Relaxed surfaces of N2PLi (I-42d)

Miller indices refer to the conventional cell with roughly a = 4.6 Å, c = 7.1 Å. A slab's termination, or an adsorbate's site, needn't be the most stable one. Unless it was free, the lattice is the bulk crystal's, which may come from another functional.

A (110) slab (8 Li, 16 N and 8 P atoms), relaxed in r2SCAN:
32
Lattice="4.8367 0 0 -0.5996 4.7994 0 0 0 25.785" pbc="T T F"
N 0.502 1.948 6.937
Li -0.574 4.785 7.103
P 1.797 2.428 7.561
N 2.351 3.948 7.583
N 2.692 1.578 8.617
Li 4.428 2.466 8.799
P 1.851 4.777 8.897
N 0.285 4.393 9.154
N 2.706 4.4 10.245
P 0.037 0.011 10.49
Li 2.156 2.4 10.531
N 0.241 1.619 10.74
N -0.051 4.017 11.832
Li 2.456 0.011 12.101
P -0.257 2.411 12.086
N 3.016 2.003 12.36
N 0.598 2.003 13.425
Li 0.038 0.011 13.684
P 2.162 2.411 13.699
N 2.367 4.017 13.953
N 2.659 1.619 15.045
P 2.455 0.011 15.295
Li -0.262 2.4 15.254
N 0.288 4.4 15.54
N 2.703 4.393 16.631
P -0.567 4.777 16.888
Li 2.01 2.466 16.986
N 0.273 1.578 17.168
P 4.216 2.428 18.224
N -0.067 3.948 18.202
Li 1.844 4.785 18.682
N 2.92 1.948 18.848

A (101) slab (6 Li, 12 N and 6 P atoms), relaxed in r2SCAN with the first 8 atoms held:
24
Lattice="4.527 0 0 -2.2635 4.2744 0 0 0 24.7879" pbc="T T F"
N 1.132 3.05 10.87
P 2.264 1.877 11.038
N 1.5 0.509 11.518
P 0 3.415 11.998
N -1.132 2.242 12.165
Li 0 0.678 12.958
N 0.763 3.585 13.438
Li 2.264 2.216 13.918
N 3.41 1.21 7.031
P 4.397 0.057 7.427
N 1.495 2.914 7.692
P 2.29 1.571 8.135
N 1.176 0.368 8.29
Li -0.022 3.064 9.116
N 3.028 1.708 9.582
Li -0.035 0.383 10.238
N 1.109 0.658 14.648
P -0.022 3.777 14.891
N -0.767 2.404 15.371
P 0.05 1.043 15.904
N 1.129 4.149 15.989
Li 2.142 2.564 16.66
N 0.822 1.164 17.273
Li 0.022 4.26 17.645

A (100) slab (10 Li, 20 N and 10 P atoms), relaxed in r2SCAN:
40
Lattice="4.527 0 0 0 7.2517 0 0 0 25.3775" pbc="T T F"
Li 2.093 6.213 6.425
N 3.9 6.59 6.911
N 1.188 4.678 7.383
Li 4.152 0.986 7.867
P 4.491 5.674 7.999
P 2.095 3.976 8.444
N 3.51 4.51 8.82
N 1.517 2.764 9.265
N 0.718 6.407 9.292
N 3.428 1.017 9.688
P 0.007 0.079 10.411
P 2.295 1.867 10.438
Li 4.504 3.663 10.399
Li 2.225 5.752 10.479
N 1.157 0.97 11.187
N 3.021 2.818 11.557
N 3.762 6.447 11.57
N 1.132 4.628 11.914
Li 2.264 0.103 12.689
Li 0 1.876 12.689
P 2.264 3.729 12.689
P 0 5.533 12.689
N 3.395 4.628 13.463
N 1.506 2.818 13.821
N 0.765 6.447 13.808
N 3.37 0.97 14.19
P 2.232 1.867 14.94
Li 2.302 5.752 14.898
P 4.52 0.079 14.966
Li 0.023 3.663 14.978
N 1.099 1.017 15.689
N 3.01 2.764 16.112
N 3.809 6.407 16.085
N 1.017 4.51 16.557
P 2.432 3.976 16.933
P 0.036 5.674 17.378
Li 0.375 0.986 17.511
N 3.339 4.678 17.995
N 0.627 6.59 18.467
Li 2.434 6.213 18.953

A (001) slab (12 Li, 24 N and 12 P atoms), relaxed in r2SCAN with the first 16 atoms held:
48
Lattice="6.4022 0 0 0 6.4022 0 0 0 24.0311" pbc="T T F"
Li 1.601 1.601 10.656
P 4.802 1.601 10.656
P 1.601 4.802 10.656
Li 4.802 4.802 10.656
N 6.142 1.34 11.562
N 3.462 1.861 11.562
N 2.94 4.541 11.562
N 0.261 5.062 11.562
P 0 0 12.469
Li 3.201 0 12.469
Li 0 3.201 12.469
P 3.201 3.201 12.469
N 1.34 0.261 13.375
N 1.861 2.94 13.375
N 4.541 3.462 13.375
N 5.062 6.142 13.375
P 1.653 1.827 6.968
Li 4.776 1.769 7.025
Li 1.626 4.634 7.025
P 4.749 4.576 6.968
N 2.958 1.318 7.893
N 0.242 1.852 7.926
N 6.16 4.549 7.926
N 3.445 5.085 7.892
P 3.201 0 8.846
P 0 3.201 8.846
Li 0 6.401 8.823
Li 3.201 3.202 8.851
N 4.541 0.258 9.75
N 1.861 6.144 9.749
N 5.055 2.947 9.753
N 1.348 3.455 9.752
Li 4.804 1.618 14.182
P 1.598 1.599 14.277
Li 1.621 4.812 14.328
P 4.801 4.801 14.295
N 2.903 1.359 15.214
N 0.266 1.844 15.198
N 6.14 4.494 15.199
N 3.476 5.141 15.19
P 3.511 0.122 16.031
P 6.224 3.142 16.068
Li 6.05 0.823 17.115
N 4.16 0.348 17.382
N 5.877 2.886 17.518
Li 4.122 2.238 17.944
N 2.698 3.715 18.68
N 2.084 4.581 18.934
